Relaxed structures: Im-3m Fe(110) on P63/mmc AgCoO2(10-10)

6 cells of Fe(110) on 1 of AgCoO2(10-10), with [001] along [1-210]; the film is strained by +1.1% and −0.1% in the plane and −0.5% along its normal. The learned potential PET-MAD placed the film on the substrate, for up to three pairs of terminations. DFT then relaxed up to 6 Å on each side of the interface, with the rest of the substrate held and the rest of the film rigid, and the same atoms of each slab alone.

The interface (Ag18Co18Fe36O36), relaxed in r2SCAN+rVV10:
108
Lattice="2.8529 0 0 0 12.2422 0 0 0 46.08" pbc="T T F"
Ag 1.428 3.066 6.505
O 1.424 0.986 6.59
O 1.43 5.143 6.591
Co 2.851 0.126 7.382
Co 0.004 6.002 7.383
O 1.431 7.076 8.131
Ag 1.428 9.185 8.096
O 1.425 11.293 8.129
O 2.852 0.925 9.034
Ag 0.001 3.063 8.972
O 0.003 5.202 9.031
Co 1.428 6.153 9.822
Co 1.425 12.213 9.822
O 0.003 7.086 10.643
Ag 0.002 9.183 10.606
O 0.001 11.277 10.642
Ag 1.427 3.061 11.444
O 1.427 0.945 11.455
O 1.428 5.177 11.454
Co 0 0 12.28
Co 0 6.121 12.28
O 1.427 7.08 13.104
Ag 1.427 9.182 13.104
O 1.427 11.283 13.104
O 0 0.959 13.927
Ag 0 3.061 13.927
O 0 5.162 13.927
Co 1.427 0 14.751
Co 1.427 6.121 14.751
O 0 7.08 15.575
Ag 0 9.182 15.575
O 0 11.283 15.575
O 1.427 0.959 16.398
Ag 1.427 3.061 16.398
O 1.427 5.162 16.398
Co 0 0 17.222
Co 0 6.121 17.222
O 1.427 7.08 18.045
Ag 1.427 9.182 18.045
O 1.427 11.283 18.045
O 0 0.959 18.869
Ag 0 3.061 18.869
O 0 5.162 18.869
Co 1.427 0 19.692
Co 1.427 6.121 19.692
O 0 7.08 20.516
Ag 0 9.182 20.516
O 0 11.283 20.516
O 1.427 0.959 21.339
Ag 1.427 3.061 21.339
O 1.427 5.162 21.339
Co 0 0 22.163
Co 0 6.121 22.163
Ag 1.414 9.174 22.877
O 1.43 7.07 22.987
O 1.42 11.281 22.973
O 0.02 5.124 23.765
O 2.827 0.922 23.852
Ag 2.851 3.022 23.925
Co 1.453 6.047 24.609
Co 1.393 12.188 24.656
Ag 2.819 9.111 25.201
O 2.813 11.2 25.447
O 0.026 6.985 25.464
O 1.51 4.846 26.066
O 1.367 0.866 26.324
Co 0.103 5.506 27.093
Co 2.787 12.194 27.155
Ag 1.189 2.917 27.291
Ag 1.348 8.58 27.372
O 1.555 6.368 28.113
O 1.327 11.19 28.149
Fe 1.214 1.358 29.49
Fe 2.614 7.508 29.536
Fe 2.654 3.335 29.554
Fe 1.239 5.301 29.616
Fe 1.209 9.601 29.636
Fe 2.643 11.613 29.61
Fe 2.636 1.389 31.572
Fe 1.215 3.414 31.591
Fe 2.641 5.454 31.616
Fe 1.203 7.502 31.572
Fe 2.633 9.552 31.631
Fe 1.207 11.61 31.618
Fe 1.206 1.397 33.595
Fe 2.634 3.43 33.603
Fe 1.209 5.477 33.618
Fe 2.632 7.516 33.602
Fe 1.205 9.556 33.62
Fe 2.633 11.599 33.621
Fe 2.632 1.398 35.63
Fe 1.206 3.439 35.63
Fe 2.632 5.479 35.63
Fe 1.206 7.519 35.63
Fe 2.632 9.56 35.63
Fe 1.206 11.6 35.63
Fe 1.206 1.398 37.637
Fe 2.632 3.439 37.637
Fe 1.206 5.479 37.637
Fe 2.632 7.519 37.637
Fe 1.206 9.56 37.637
Fe 2.632 11.6 37.637
Fe 2.632 1.398 39.645
Fe 1.206 3.439 39.645
Fe 2.632 5.479 39.645
Fe 1.206 7.519 39.645
Fe 2.632 9.56 39.645
Fe 1.206 11.6 39.645

The strained slab of Im-3m Fe(110) alone (Fe36), relaxed in r2SCAN+rVV10:
36
Lattice="2.8529 0 0 0 12.2422 0 0 0 23.04" pbc="T T F"
Fe 1.029 1.547 6.507
Fe 2.456 3.587 6.507
Fe 1.029 5.628 6.507
Fe 2.456 7.668 6.507
Fe 1.029 9.709 6.507
Fe 2.456 11.749 6.507
Fe 2.455 1.547 8.497
Fe 1.029 3.587 8.497
Fe 2.455 5.628 8.497
Fe 1.029 7.668 8.497
Fe 2.455 9.709 8.497
Fe 1.029 11.749 8.497
Fe 1.029 1.547 10.509
Fe 2.455 3.587 10.509
Fe 1.029 5.628 10.509
Fe 2.455 7.668 10.509
Fe 1.029 9.709 10.509
Fe 2.455 11.749 10.509
Fe 2.455 1.547 12.524
Fe 1.029 3.587 12.524
Fe 2.455 5.628 12.524
Fe 1.029 7.668 12.524
Fe 2.455 9.709 12.524
Fe 1.029 11.749 12.524
Fe 1.029 1.547 14.531
Fe 2.455 3.587 14.531
Fe 1.029 5.628 14.531
Fe 2.455 7.668 14.531
Fe 1.029 9.709 14.531
Fe 2.455 11.749 14.531
Fe 2.455 1.547 16.539
Fe 1.029 3.587 16.539
Fe 2.455 5.628 16.539
Fe 1.029 7.668 16.539
Fe 2.455 9.709 16.539
Fe 1.029 11.749 16.539
